Relaxed structures from a DFT study of these cases:
- the etch reaction LaCl3(s) + THF(g) → LaCl3(THF)(g) of bulk LaCl3 (P63/m)
- the reaction La* + 3 Cl* + THF(g) → La vacancy + LaCl3(THF)(g) at a top La atom (originally bonded to 8 Cl) on LaCl3(10-10)
- a top La atom (originally bonded to 8 Cl) carrying 1 THF on LaCl3(10-10)
- the reaction La* + 3 Cl* → La vacancy + LaCl3(g) at a top La atom (originally bonded to 8 Cl) on LaCl3(10-10)
- the reaction La* + THF(g) → La(THF)* at a top La atom (originally bonded to 8 Cl) on LaCl3(10-10)
- the reaction La(THF)* + 3 Cl* → La vacancy + LaCl3(THF)(g) at a top La atom (originally bonded to 8 Cl) on LaCl3(10-10)

They can include metastable forms and reference structures, such as a clean host or a free molecule. Learned potentials proposed many of the starting structures, and made any amorphous part.

A slab (C4Cl72H8La24O), relaxed in r2SCAN+rVV10 with the first 24 atoms held:
109
Lattice="14.9225 0 0 7.4612 13.1115 0 0 0 32.5" pbc="T T F"
Cl 4.605 1.092 6.001
Cl 12.065 1.092 6
Cl 4.604 5.463 6
Cl 12.065 5.463 6
Cl 12.065 9.834 6
Cl 19.526 9.833 6.001
Cl 1.692 1.092 7.381
Cl 9.152 1.092 7.381
Cl 9.153 5.463 7.381
Cl 16.614 5.463 7.381
Cl 9.153 9.833 7.381
Cl 16.614 9.833 7.381
La 3.735 3.277 7.649
La 11.196 3.277 7.649
La 11.196 7.648 7.649
La 18.657 7.647 7.649
La 11.196 12.018 7.649
La 18.657 12.018 7.649
Cl 6.613 3.278 7.957
Cl 14.074 3.277 7.956
Cl 6.613 7.648 7.957
Cl 14.074 7.648 7.956
Cl 14.074 12.018 7.957
Cl 21.535 12.018 7.956
Cl 4.5 1.092 9.486
Cl 11.957 1.092 9.479
Cl 4.498 5.458 9.485
Cl 11.958 5.464 9.485
Cl 11.96 9.838 9.485
Cl 19.419 9.832 9.485
La 7.433 1.092 9.777
La 14.886 1.092 9.768
La 7.431 5.457 9.77
La 14.886 5.461 9.765
La 7.424 9.835 9.766
La 14.892 9.84 9.77
Cl 1.93 3.275 9.97
Cl 9.401 3.275 9.97
Cl 9.395 7.649 9.969
Cl 16.856 7.647 9.969
Cl 9.392 12.021 9.97
Cl 16.863 12.021 9.97
Cl 6.302 3.27 11.394
Cl 13.732 3.267 11.385
Cl 6.285 7.638 11.375
Cl 13.747 7.658 11.375
Cl 13.764 12.026 11.395
Cl 21.192 12.029 11.386
Cl 1.147 1.092 12.475
Cl 8.655 1.092 12.487
Cl 8.645 5.456 12.471
Cl 16.087 5.453 12.458
Cl 8.624 9.843 12.458
Cl 16.107 9.839 12.47
Cl 12.975 5.477 13.848
Cl 5.55 1.092 13.902
Cl 5.529 5.442 13.878
Cl 20.434 9.817 13.852
Cl 12.991 9.854 13.876
Cl 12.974 1.093 13.979
La 7.526 3.271 14.108
La 14.928 3.284 14.079
La 7.482 7.647 14.065
La 14.946 7.649 14.064
La 7.465 12.01 14.08
La 14.988 12.025 14.109
Cl 17.881 7.622 14.344
Cl 10.419 7.677 14.339
Cl 2.953 3.266 14.361
Cl 10.428 3.263 14.43
Cl 10.414 12.03 14.361
Cl 17.89 12.03 14.429
Cl 0.843 1.092 15.889
Cl 8.289 5.497 15.886
Cl 15.767 5.467 15.882
Cl 8.307 9.828 15.881
Cl 15.752 9.798 15.886
Cl 8.332 1.093 15.956
La 3.728 1.092 16.19
La 3.72 5.451 16.183
La 11.168 5.5 16.167
La 11.183 9.845 16.182
La 18.631 9.8 16.178
La 11.237 1.085 16.409
Cl 5.76 3.278 16.491
Cl 13.229 3.376 16.487
Cl 5.757 7.64 16.46
Cl 13.219 7.653 16.458
Cl 20.691 11.923 16.485
Cl 13.224 12.018 16.489
Cl 10.309 7.688 17.847
Cl 2.826 3.259 17.855
Cl 10.248 3.443 17.881
Cl 17.769 7.604 17.85
Cl 17.7 11.859 17.879
Cl 10.297 12.035 17.855
H 14.311 1.342 18.091
O 12.339 1.063 18.628
C 13.746 1.084 18.982
H 14.021 0.076 19.306
H 10.605 1.367 19.701
H 14.096 3.087 19.704
C 11.641 1.1 19.896
C 13.835 2.108 20.106
H 11.684 0.095 20.326
H 11.959 3.111 20.603
C 12.412 2.127 20.717
H 14.6 1.827 20.829
H 12.405 1.868 21.775

A slab (C4Cl72H8La24O), relaxed in r2SCAN+rVV10 with the first 24 atoms held:
109
Lattice="14.9225 0 0 7.4612 13.1115 0 0 0 32.5" pbc="T T F"
Cl 4.605 1.092 6.001
Cl 12.065 1.092 6
Cl 4.604 5.463 6
Cl 12.065 5.463 6
Cl 12.065 9.834 6
Cl 19.526 9.833 6.001
Cl 1.692 1.092 7.381
Cl 9.152 1.092 7.381
Cl 9.153 5.463 7.381
Cl 16.614 5.463 7.381
Cl 9.153 9.833 7.381
Cl 16.614 9.833 7.381
La 3.735 3.277 7.649
La 11.196 3.277 7.649
La 11.196 7.648 7.649
La 18.657 7.647 7.649
La 11.196 12.018 7.649
La 18.657 12.018 7.649
Cl 6.613 3.278 7.957
Cl 14.074 3.277 7.956
Cl 6.613 7.648 7.957
Cl 14.074 7.648 7.956
Cl 14.074 12.018 7.957
Cl 21.535 12.018 7.956
Cl 4.499 1.092 9.486
Cl 11.957 1.091 9.478
Cl 4.498 5.457 9.485
Cl 11.958 5.464 9.486
Cl 11.959 9.839 9.484
Cl 19.42 9.832 9.486
La 7.432 1.092 9.781
La 14.886 1.09 9.765
La 7.432 5.453 9.773
La 14.885 5.463 9.761
La 7.424 9.834 9.766
La 14.893 9.844 9.771
Cl 1.929 3.274 9.969
Cl 9.402 3.275 9.971
Cl 9.395 7.647 9.971
Cl 16.856 7.649 9.968
Cl 9.392 12.02 9.969
Cl 16.864 12.022 9.971
Cl 6.304 3.267 11.399
Cl 13.728 3.261 11.378
Cl 6.286 7.633 11.375
Cl 13.748 7.665 11.369
Cl 13.765 12.029 11.399
Cl 21.193 12.031 11.383
Cl 16.086 5.454 12.449
Cl 1.151 1.087 12.476
Cl 8.652 1.093 12.492
Cl 8.643 5.45 12.481
Cl 8.621 9.843 12.458
Cl 16.104 9.846 12.477
Cl 12.966 5.491 13.819
Cl 20.43 9.815 13.836
Cl 5.546 1.091 13.921
Cl 5.527 5.436 13.884
Cl 12.987 9.86 13.883
Cl 12.972 1.082 13.987
La 7.525 3.26 14.125
La 14.928 3.28 14.056
La 7.477 7.644 14.064
La 14.936 7.65 14.058
La 7.463 12.013 14.081
La 14.989 12.035 14.124
Cl 17.875 7.617 14.332
Cl 10.412 7.681 14.335
Cl 2.945 3.256 14.37
Cl 10.403 12.037 14.376
Cl 17.89 12.046 14.443
Cl 10.421 3.247 14.451
Cl 0.813 1.097 15.927
Cl 8.284 5.49 15.904
Cl 15.765 5.466 15.866
Cl 8.305 9.821 15.877
Cl 15.743 9.797 15.891
Cl 8.347 1.098 15.972
La 11.157 5.503 16.145
La 18.616 9.795 16.144
La 3.702 1.091 16.212
La 3.714 5.449 16.184
La 11.181 9.844 16.188
Cl 13.214 3.406 16.4
La 11.286 1.092 16.487
Cl 5.746 3.276 16.502
Cl 5.749 7.647 16.454
Cl 13.214 7.643 16.453
Cl 20.689 11.89 16.472
Cl 13.214 12.02 16.501
Cl 17.761 7.612 17.84
Cl 10.31 7.682 17.847
Cl 2.813 3.272 17.868
Cl 10.318 3.421 17.921
Cl 17.694 11.883 17.871
Cl 10.283 12.022 17.868
H 14.28 2.288 18.644
O 12.6 1.065 18.712
H 20.261 12.137 19.029
H 12.784 3.069 19.225
C 13.395 2.171 19.272
C 20.164 13.036 19.628
H 22.287 13.093 19.966
H 19.238 12.99 20.207
C 13.901 0.227 20.496
C 13.769 1.735 20.672
H 14.686 2.219 21.005
H 12.972 1.971 21.382
H 21.338 12.783 21.433

A slab (C4Cl72H8La24O), relaxed in r2SCAN+rVV10 with the first 24 atoms held:
109
Lattice="14.9225 0 0 7.4612 13.1115 0 0 0 32.5" pbc="T T F"
Cl 4.605 1.092 6.001
Cl 12.065 1.092 6
Cl 4.604 5.463 6
Cl 12.065 5.463 6
Cl 12.065 9.834 6
Cl 19.526 9.833 6.001
Cl 1.692 1.092 7.381
Cl 9.152 1.092 7.381
Cl 9.153 5.463 7.381
Cl 16.614 5.463 7.381
Cl 9.153 9.833 7.381
Cl 16.614 9.833 7.381
La 3.735 3.277 7.649
La 11.196 3.277 7.649
La 11.196 7.648 7.649
La 18.657 7.647 7.649
La 11.196 12.018 7.649
La 18.657 12.018 7.649
Cl 6.613 3.278 7.957
Cl 14.074 3.277 7.956
Cl 6.613 7.648 7.957
Cl 14.074 7.648 7.956
Cl 14.074 12.018 7.957
Cl 21.535 12.018 7.956
Cl 4.499 1.092 9.485
Cl 11.957 1.092 9.478
Cl 4.497 5.457 9.485
Cl 11.958 5.464 9.486
Cl 11.959 9.839 9.485
Cl 19.419 9.832 9.486
La 7.432 1.092 9.779
La 14.886 1.092 9.766
La 7.431 5.454 9.771
La 14.885 5.462 9.764
La 7.423 9.834 9.764
La 14.892 9.842 9.771
Cl 1.93 3.274 9.97
Cl 9.402 3.275 9.97
Cl 9.394 7.648 9.969
Cl 16.856 7.648 9.97
Cl 9.391 12.021 9.97
Cl 16.863 12.021 9.971
Cl 6.303 3.268 11.397
Cl 13.731 3.263 11.383
Cl 6.283 7.633 11.371
Cl 13.745 7.662 11.372
Cl 13.764 12.028 11.397
Cl 21.191 12.033 11.383
Cl 1.149 1.092 12.479
Cl 8.651 1.092 12.489
Cl 8.642 5.45 12.477
Cl 16.082 5.452 12.456
Cl 8.622 9.844 12.455
Cl 16.103 9.846 12.477
Cl 12.966 5.482 13.833
Cl 20.427 9.813 13.832
Cl 5.542 1.092 13.914
Cl 5.524 5.437 13.881
Cl 12.985 9.859 13.881
Cl 12.97 1.092 13.99
La 7.523 3.262 14.119
La 14.924 3.279 14.075
La 7.475 7.646 14.059
La 14.936 7.65 14.06
La 7.463 12.016 14.075
La 14.984 12.034 14.119
Cl 17.873 7.617 14.334
Cl 10.412 7.679 14.333
Cl 10.424 3.248 14.447
Cl 2.942 3.258 14.369
Cl 10.404 12.037 14.37
Cl 17.885 12.048 14.446
Cl 0.811 1.091 15.931
Cl 8.282 5.495 15.892
Cl 15.762 5.47 15.875
Cl 8.301 9.826 15.875
Cl 15.743 9.8 15.894
Cl 8.339 1.092 15.965
La 11.155 5.502 16.147
La 18.616 9.794 16.147
La 3.705 1.092 16.205
La 3.715 5.449 16.184
La 11.176 9.846 16.185
Cl 13.218 3.4 16.449
Cl 20.679 11.896 16.446
La 11.272 1.092 16.475
Cl 5.75 3.275 16.495
Cl 5.749 7.647 16.451
Cl 13.211 7.649 16.452
Cl 13.211 12.02 16.496
Cl 17.765 7.612 17.842
Cl 10.304 7.682 17.843
Cl 2.819 3.273 17.863
Cl 10.254 3.417 17.893
Cl 17.721 11.878 17.896
Cl 10.283 12.022 17.863
O 12.565 1.096 18.699
H 12.526 3.113 19.123
H 19.995 12.193 19.14
H 21.612 12.942 19.104
H 14.141 2.356 19.163
C 13.087 2.24 19.434
C 20.573 13.066 19.423
C 13.001 0.325 20.898
C 12.902 1.866 20.894
H 11.92 2.19 21.24
H 19.572 12.992 21.341
H 21.329 13.076 21.45
H 13.656 2.342 21.52

A molecule (C4Cl3H8LaO), relaxed in r2SCAN+rVV10:
17
C4Cl3H8LaO
La -1.668 -2.02 1.021
Cl -4.01 -1.264 0.133
Cl -0.563 -4.31 0.415
Cl -0.631 -0.682 3.031
O -0.371 -0.544 -0.429
C 1.084 -0.6 -0.279
C 1.483 0.81 0.1
C 0.478 1.647 -0.692
C -0.804 0.855 -0.53
H 1.315 -1.348 0.483
H 1.499 -0.918 -1.237
H 1.347 0.959 1.172
H 2.519 1.025 -0.159
H 0.375 2.662 -0.312
H 0.765 1.698 -1.745
H -1.324 1.111 0.397
H -1.495 0.918 -1.369
